Relaxed surfaces of Ca2Th2C5 (Pbam)

Miller indices refer to the conventional cell with roughly a = 6.8 Å, b = 12.4 Å, c = 3.8 Å. A slab's termination, or an adsorbate's site, needn't be the most stable one. Unless it was free, the lattice is the bulk crystal's, which may come from another functional.

A (110) slab (20 C, 8 Ca and 8 Th atoms), relaxed in RPBE:
36
Lattice="3.7632 0 0 0 14.2234 0 0 0 26.8127" pbc="T T F"
C 1.882 12.512 8.061
C 1.882 13.784 8.121
Ca 0 5.304 8.524
Th 1.882 9.994 8.731
C 1.882 7.447 9.125
Th 1.882 1.989 9.159
C 1.882 6.327 9.812
Ca 0 12.996 9.839
C 0 3.284 10.282
C 0 10.401 10.27
C 1.882 0.276 10.956
Ca 0 7.831 11.006
Th 1.882 4.573 11.64
C 1.882 13.576 11.897
Th 1.882 10.792 12.198
Ca 0 1.473 12.29
C 1.882 8.326 12.683
C 1.882 7.045 13.003
C 1.882 2.92 13.81
C 1.882 1.638 14.13
Ca 0 8.492 14.523
Th 1.882 13.397 14.615
C 1.882 10.612 14.916
Th 1.882 5.392 15.172
Ca 0 2.134 15.806
C 1.882 9.688 15.856
C 0 6.681 16.53
C 0 13.787 16.542
C 1.882 3.638 17
Ca 0 11.193 16.973
C 1.882 2.518 17.688
Th 1.882 7.976 17.654
Th 1.882 14.194 18.082
Ca 0 4.661 18.289
C 1.882 10.404 18.691
C 1.882 11.676 18.752

A (110) slab with N added as an adsorbate (40 C, 16 Ca, 1 N and 16 Th atoms), relaxed in RPBE with the first 48 atoms held:
73
Lattice="7.5264 0 0 0 14.2234 0 0 0 26.8127" pbc="T T F"
C 1.882 12.512 6.811
C 5.645 12.512 6.811
C 1.882 13.784 6.871
C 5.645 13.784 6.871
Ca 0 5.304 7.274
Ca 3.763 5.304 7.274
Th 1.882 9.994 7.481
Th 5.645 9.994 7.481
Th 1.882 1.989 7.909
Th 5.645 1.989 7.909
C 1.882 7.447 7.875
C 5.645 7.447 7.875
C 1.882 6.327 8.562
C 5.645 6.327 8.562
Ca 0 12.996 8.589
Ca 3.763 12.996 8.589
C 0 3.284 9.032
C 3.763 3.284 9.032
C 0 10.401 9.02
C 3.763 10.401 9.02
C 1.882 0.276 9.706
C 5.645 0.276 9.706
Ca 0 7.831 9.756
Ca 3.763 7.831 9.756
Th 1.882 4.573 10.39
Th 5.645 4.573 10.39
C 1.882 13.576 10.647
C 5.645 13.576 10.647
Th 1.882 10.792 10.948
Th 5.645 10.792 10.948
Ca 0 1.473 11.04
Ca 3.763 1.473 11.04
C 1.882 8.326 11.433
C 5.645 8.326 11.433
C 1.882 7.045 11.753
C 5.645 7.045 11.753
C 1.882 2.92 12.56
C 5.645 2.92 12.56
C 1.882 1.638 12.88
C 5.645 1.638 12.88
Ca 0 8.492 13.273
Ca 3.763 8.492 13.273
Th 1.882 13.397 13.365
Th 5.645 13.397 13.365
C 1.882 10.612 13.666
C 5.645 10.612 13.666
Th 1.882 5.392 13.922
Th 5.645 5.392 13.922
Ca 0 2.126 14.582
Ca 3.763 2.113 14.56
C 1.879 9.699 14.607
C 5.647 9.699 14.607
C 0 6.53 14.905
C 3.763 6.537 15.211
C 0 13.784 15.311
C 3.763 13.784 15.296
Ca 3.763 11.187 15.744
C 1.84 3.64 15.781
C 5.686 3.64 15.781
Ca 0 11.194 15.764
C 1.887 2.533 16.478
C 5.641 2.533 16.478
Th 1.79 7.952 16.579
Th 5.736 7.952 16.579
Th 1.891 14.196 16.842
Th 5.635 14.196 16.842
Ca 3.763 4.596 16.999
Ca 0 4.901 16.995
C 1.915 10.433 17.483
C 5.611 10.433 17.483
C 1.885 11.703 17.524
C 5.641 11.703 17.523
N 0 7.178 17.615

A (110) slab (40 C, 16 Ca and 16 Th atoms), relaxed in RPBE with the first 48 atoms held:
72
Lattice="7.5264 0 0 0 14.2234 0 0 0 26.8127" pbc="T T F"
C 1.882 12.512 6.811
C 5.645 12.512 6.811
C 1.882 13.784 6.871
C 5.645 13.784 6.871
Ca 0 5.304 7.274
Ca 3.763 5.304 7.274
Th 1.882 9.994 7.481
Th 5.645 9.994 7.481
Th 1.882 1.989 7.909
Th 5.645 1.989 7.909
C 1.882 7.447 7.875
C 5.645 7.447 7.875
C 1.882 6.327 8.562
C 5.645 6.327 8.562
Ca 0 12.996 8.589
Ca 3.763 12.996 8.589
C 0 3.284 9.032
C 3.763 3.284 9.032
C 0 10.401 9.02
C 3.763 10.401 9.02
C 1.882 0.276 9.706
C 5.645 0.276 9.706
Ca 0 7.831 9.756
Ca 3.763 7.831 9.756
Th 1.882 4.573 10.39
Th 5.645 4.573 10.39
C 1.882 13.576 10.647
C 5.645 13.576 10.647
Th 1.882 10.792 10.948
Th 5.645 10.792 10.948
Ca 0 1.473 11.04
Ca 3.763 1.473 11.04
C 1.882 8.326 11.433
C 5.645 8.326 11.433
C 1.882 7.045 11.753
C 5.645 7.045 11.753
C 1.882 2.92 12.56
C 5.645 2.92 12.56
C 1.882 1.638 12.88
C 5.645 1.638 12.88
Ca 0 8.492 13.273
Ca 3.763 8.492 13.273
Th 1.882 13.397 13.365
Th 5.645 13.397 13.365
C 1.882 10.612 13.666
C 5.645 10.612 13.666
Th 1.882 5.392 13.922
Th 5.645 5.392 13.922
Ca 0 2.132 14.559
Ca 3.763 2.132 14.559
C 1.882 9.688 14.607
C 5.645 9.688 14.607
C 0 6.678 15.276
C 3.763 6.679 15.277
C 0 13.785 15.294
C 3.763 13.785 15.294
C 1.881 3.636 15.747
C 5.645 3.636 15.747
Ca 0 11.192 15.724
Ca 3.763 11.191 15.725
C 1.883 2.518 16.439
C 5.645 2.518 16.439
Th 1.881 7.977 16.401
Th 5.645 7.977 16.402
Th 1.882 14.193 16.832
Th 5.645 14.193 16.832
Ca 0 4.659 17.035
Ca 3.763 4.658 17.035
C 1.881 10.403 17.445
C 5.645 10.403 17.444
C 1.882 11.675 17.505
C 5.645 11.675 17.505
